Relaxed structures: amorphous In73Si18Ga9 oxide

A learned potential made each cell by melting and quenching, and DFT then relaxed it at 0 K.

A cell of the glass, with its volume free (Ga3In29O62Si7), relaxed in r2SCAN+rVV10:
101
Lattice="11.0237 0 0 0 11.0237 0 0 0 11.0237" pbc="T T T"
In 10.971 5.615 0.035
O 1.631 0.575 0.331
O 6.39 4.572 0.255
In 4.421 7.805 0.26
O 4.283 0.602 0.667
O 3.98 5.845 0.705
O 2.804 3.495 0.778
O 9.018 5.877 0.82
In 0.987 2.582 0.927
O 1.313 6.787 1.018
O 6.914 2.182 1.334
O 10.682 9.282 1.596
In 8.936 1.632 1.656
O 3.631 9.138 1.657
Ga 2.76 10.94 1.699
In 2.359 5.229 2.098
In 5.46 5.322 2.07
O 0.339 4.372 2.177
In 5.391 1.131 2.382
O 10.995 1.539 2.382
In 1.139 8.116 2.588
In 9.257 5.41 2.933
O 5.472 7.26 2.962
O 1.678 10.142 3.048
O 6.053 10.336 3
O 8.653 0.144 3.062
O 3.313 1.135 3.123
Ga 4.849 8.953 3.115
O 8.973 3.209 3.189
O 7.124 5.13 3.215
O 3.981 4.521 3.262
In 10.597 10.571 3.337
O 2.09 6.633 3.704
O 5.691 2.286 4.005
In 10.937 2.945 3.992
O 8.638 7.315 4.087
O 10.968 8.501 4.338
In 3.759 2.949 4.521
In 7.301 3.384 4.516
In 7.411 10.648 4.648
In 6.67 6.666 4.743
O 3.915 9.46 4.676
In 2.403 0 4.835
O 10.399 5.011 4.807
O 1.668 3.536 4.937
O 0.251 0.891 4.975
Si 9.591 8.157 5.126
O 6.362 8.721 5.209
In 1.41 5.747 5.392
O 7.994 1.581 5.534
O 9.131 9.691 5.58
O 7.582 4.986 5.775
Si 5.076 9.487 5.861
O 5.644 11.005 6.031
O 3.158 1.573 6.085
O 5.202 3.506 6.385
O 5.31 6.308 6.393
O 9.702 7.263 6.517
O 1.635 10.026 6.51
O 3.048 4.859 6.615
In 9.312 5.082 6.796
In 10.874 10.962 6.82
Si 4.645 4.936 6.987
Si 8.171 1.724 7.124
In 1.811 3.095 7.078
O 1.567 7.059 7.216
O 4.428 8.877 7.175
In 4.886 1.585 7.315
O 0.367 4.799 7.407
O 9.051 3.052 7.463
O 9.118 0.517 7.779
O 6.854 1.423 8.019
O 7.2 8.645 7.997
In 2.482 8.8 7.99
O 0.592 1.639 8.078
Si 1.012 6.026 8.355
In 5.558 7.386 8.379
In 9.062 7.719 8.483
O 4.9 5.162 8.6
O 3.131 2.692 8.694
O 8.229 5.838 8.811
O 4.269 0.299 9.015
In 7.662 10.41 8.968
O 10.842 6.746 9.222
O 1.232 10.031 9.18
In 2.209 0.864 9.321
In 9.918 2.382 9.316
O 3.751 7.954 9.407
O 1.959 5.44 9.483
O 9.374 9.398 9.576
In 3.616 4.35 10.073
O 5.478 2.36 10.205
O 8.183 3.075 10.226
Si 5.154 0.721 10.327
O 0.061 3.629 10.422
O 6.33 7.269 10.472
O 6.478 10.877 10.521
Ga 7.598 5.886 10.572
In 10.872 10.133 10.795
O 9.81 0.949 10.87
Si 6.79 3.02 10.948

A cell of the glass, with its volume free (Ga3In29O62Si7), relaxed in r2SCAN+rVV10:
101
Lattice="11.0714 0 0 0 11.0714 0 0 0 11.0714" pbc="T T T"
O 0.171 6.491 0.015
O 2.706 7.449 0.048
In 0.101 2.646 0.058
O 0.807 9.988 0.051
O 7.222 0.289 0.255
In 8.036 9.438 0.377
In 4.439 8.574 0.471
In 5.433 4.387 0.654
O 1.558 1.39 0.984
In 0.98 8.13 1.111
O 3.841 10.557 1.116
O 7.346 3.782 1.21
O 3.386 4.861 1.16
In 5.522 0.788 1.328
O 9.732 1.596 1.402
O 4.626 2.584 1.524
O 9.91 9.039 1.524
O 0.899 4 1.599
In 0.069 11.034 1.883
In 2.683 2.902 2.216
O 5.745 5.85 2.231
O 9.402 6.492 2.359
O 4.31 8.236 2.488
O 7.661 8.578 2.497
In 7.761 5.02 2.704
Si 9.217 8.097 2.726
O 1.39 9.647 2.655
In 3.551 6.17 2.848
O 7.609 1.617 2.945
O 1.384 6.815 2.885
Si 9.19 1.958 2.951
In 10.989 5.199 2.982
O 9.434 3.559 3.25
In 3.38 10.435 3.176
O 5.473 10.936 3.25
In 6.062 7.653 3.571
O 10.074 0.786 3.727
O 2.85 1.414 3.747
O 9.969 8.534 4.076
O 3.021 4.404 4.164
Ga 6.525 0.924 4.276
O 7.468 6.25 4.311
In 0.994 8.484 4.46
O 4.334 6.937 4.708
O 2.889 9.327 4.825
O 10.429 5.458 5.033
O 5.668 2.367 5.122
In 3.641 2.685 5.25
O 6.056 8.926 5.434
In 9.552 10.563 5.502
O 7.725 0.647 5.661
O 0.503 10.154 5.672
O 1.317 6.972 5.933
Ga 4.221 8.716 5.907
In 3.225 5.843 6.034
In 8.483 6.022 6.02
Si 0.312 5.751 6.324
O 8.623 8.862 6.285
In 7.036 2.368 6.74
O 1.405 4.625 6.75
Si 7.1 8.663 6.687
In 2.014 11.061 6.669
O 2.372 2.077 6.787
O 3.995 10.446 6.773
O 7.94 4.213 6.865
O 7 7.057 7.109
O 4.462 4.626 7.157
O 3.837 7.553 7.288
O 9.922 0.125 7.536
O 10.228 5.946 7.498
O 10.561 2.755 7.771
O 5.464 1.659 7.936
Ga 1.327 3.141 7.903
O 6.571 9.317 8.095
Si 9.738 1.473 8.381
O 8.215 2.034 8.517
In 5.06 10.632 8.482
In 8.993 4.273 8.634
O 0.624 8.266 8.614
O 1.592 0.162 8.717
Si 4.172 4.939 8.72
In 2.603 7.888 8.92
O 2.77 5.74 8.968
In 6.678 7.172 9.182
In 10.885 10.125 9.204
Si 5.043 2.287 9.376
O 3.91 3.445 9.369
O 8.379 6.078 9.517
In 10.138 7.139 9.454
O 1.289 3.582 9.7
O 5.31 5.636 9.68
O 3.793 9.45 9.672
O 9.178 8.984 9.788
O 10.186 1.051 9.905
O 4.475 0.951 10.11
O 6.26 2.963 10.165
O 9.488 3.656 10.503
In 2.536 0.075 10.599
In 1.863 5.294 10.883
O 6.372 8.315 10.871
In 8.075 2.221 11.015
